Relaxed structures: Fm-3m NaF(100) on F-43m GaN(100)

2 cells of NaF(100) on 2 of GaN(100), with [010] along [001]; the film is strained by −1.1% and −1.1% in the plane and +0.6% along its normal. The learned potential PET-MAD placed the film on the substrate, for up to three pairs of terminations. DFT then relaxed up to 6 Å on each side of the interface, with the rest of the substrate held and the rest of the film rigid, and the same atoms of each slab alone.

The interface (16 F, 18 Ga, 18 N and 16 Na atoms), relaxed in r2SCAN+rVV10:
68
Lattice="3.1795 3.1795 0 -3.1795 3.1795 0 0 0 50.4" pbc="T T F"
Ga -1.588 4.769 6.685
N -0.079 1.592 7.247
N 0.078 4.771 7.253
Ga -0.001 0.003 8.38
Ga 0.001 3.18 8.38
N -1.589 3.177 9.508
N 1.59 3.185 9.509
Ga -1.589 1.591 10.63
Ga 1.59 1.591 10.629
N 0 1.59 11.749
N 0 4.769 11.749
Ga 0 0 12.873
Ga 0 3.179 12.873
N -1.59 3.18 13.997
N 1.59 3.18 13.997
Ga -1.59 1.59 15.121
Ga 1.59 1.59 15.121
N 0 1.59 16.245
N 0 4.769 16.245
Ga 0 0 17.369
Ga 0 3.179 17.369
N -1.59 3.18 18.493
N 1.59 3.18 18.493
Ga -1.59 1.59 19.618
Ga 1.59 1.59 19.618
N 0 1.589 20.737
N 0 4.77 20.737
Ga 0 3.179 21.854
Ga 3.179 3.179 21.859
N -1.59 3.18 22.976
N 1.588 3.179 22.976
Ga -1.59 1.59 24.105
Ga 1.59 1.589 24.105
N 0 1.501 25.245
N 0 4.857 25.246
Ga 0 3.179 25.837
Na 0 1.295 27.658
F -1.34 3.177 27.684
F 1.339 3.177 27.684
Na -0.001 5.059 27.661
F -0.001 1.51 29.963
Na -1.514 3.175 29.97
Na 1.513 3.175 29.969
F -0.001 4.84 29.965
Na 0 1.563 32.265
F -1.57 3.174 32.266
F 1.569 3.174 32.266
Na 0 4.784 32.266
F 0 1.583 34.565
Na -1.59 3.172 34.565
Na 1.59 3.172 34.565
F 0 4.762 34.565
Na 0 1.583 36.852
F -1.59 3.172 36.852
F 1.59 3.172 36.852
Na 0 4.762 36.852
F 0 1.583 39.138
Na -1.59 3.172 39.138
Na 1.59 3.172 39.138
F 0 4.762 39.138
Na 0.006 1.586 41.441
F -1.582 3.176 41.434
F 1.597 3.176 41.434
Na 0.006 4.765 41.441
Na -1.589 3.17 43.723
Na 1.591 3.17 43.723
F 0.002 1.581 43.761
F 0.002 4.76 43.761

The strained slab of Fm-3m NaF(100) alone (16 F and 16 Na atoms), relaxed in r2SCAN+rVV10:
32
Lattice="3.1795 3.1795 0 -3.1795 3.1795 0 0 0 30.24" pbc="T T F"
Na 0.003 1.581 7.093
F -1.587 3.171 7.076
F 1.592 3.171 7.078
Na 0.001 4.761 7.093
F 0.001 1.585 9.387
Na -1.59 3.174 9.38
Na 1.59 3.175 9.385
F 0.001 4.764 9.386
Na 0 1.583 11.688
F -1.589 3.173 11.686
F 1.591 3.173 11.686
Na 0.001 4.762 11.686
F 0.001 1.583 13.985
Na -1.589 3.172 13.985
Na 1.59 3.172 13.985
F 0.001 4.762 13.985
Na 0.001 1.583 16.272
F -1.589 3.172 16.272
F 1.59 3.172 16.272
Na 0.001 4.762 16.272
F 0.001 1.583 18.559
Na -1.589 3.172 18.559
Na 1.59 3.172 18.559
F 0.001 4.762 18.559
Na 0.006 1.586 20.862
F -1.582 3.176 20.855
F 1.598 3.176 20.855
Na 0.006 4.765 20.862
Na -1.589 3.17 23.143
Na 1.591 3.17 23.143
F 0.003 1.581 23.182
F 0.003 4.76 23.182

The interface (16 F, 18 Ga, 18 N and 16 Na atoms), relaxed in r2SCAN+rVV10:
68
Lattice="3.1795 3.1795 0 -3.1795 3.1795 0 0 0 51.84" pbc="T T F"
N -0.064 1.591 6.583
Ga 0.005 0.264 7.794
Ga 0.005 2.916 7.799
N -1.59 3.185 8.901
N 1.591 3.177 8.902
Ga -1.572 4.77 10.039
Ga 1.573 4.77 10.034
N 0 1.59 11.142
N 0.001 4.77 11.156
Ga 0 0 12.276
Ga 0 3.179 12.276
N -1.59 3.18 13.4
N 1.59 3.18 13.4
Ga -1.59 1.59 14.524
Ga 1.59 1.59 14.524
N 0 1.59 15.648
N 0 4.769 15.648
Ga 0 0 16.772
Ga 0 3.179 16.772
N -1.59 3.18 17.897
N 1.59 3.18 17.897
Ga -1.59 1.59 19.021
Ga 1.59 1.59 19.021
N 0 1.59 20.145
N 0 4.769 20.145
Ga -3.174 3.18 21.265
Ga -0.004 3.179 21.265
N -1.589 3.181 22.388
N 1.591 3.178 22.385
Ga 1.592 1.6 23.51
Ga 1.592 4.759 23.505
N -0.001 1.589 24.632
N 0.006 4.769 24.632
Ga -2.926 3.177 25.749
Ga -0.248 3.177 25.748
N -1.587 3.221 26.937
Na -1.593 1.716 29.14
F 3.067 3.221 29.147
Na -1.593 4.725 29.141
F 0.105 3.221 29.151
Na -0.033 0.043 31.44
F 1.586 1.603 31.446
F -1.593 1.663 31.446
Na 0.026 3.223 31.441
F -0.011 0.045 33.746
Na -1.593 1.643 33.74
Na 1.586 1.626 33.74
F 0.004 3.224 33.746
Na -0.004 0.045 36.041
F -1.593 1.635 36.041
F 1.586 1.635 36.041
Na -0.004 3.225 36.041
F -0.004 0.045 38.328
Na -1.593 1.635 38.328
Na 1.586 1.635 38.328
F -0.004 3.225 38.328
Na -0.004 0.045 40.615
F -1.593 1.635 40.615
F 1.586 1.635 40.615
Na -0.004 3.225 40.615
F 0.004 0.049 42.911
Na -1.588 1.638 42.918
Na 1.592 1.638 42.918
F 0.004 3.229 42.911
Na -0.003 0.043 45.2
F -1.591 1.633 45.238
F 1.588 1.633 45.238
Na -0.003 3.222 45.2
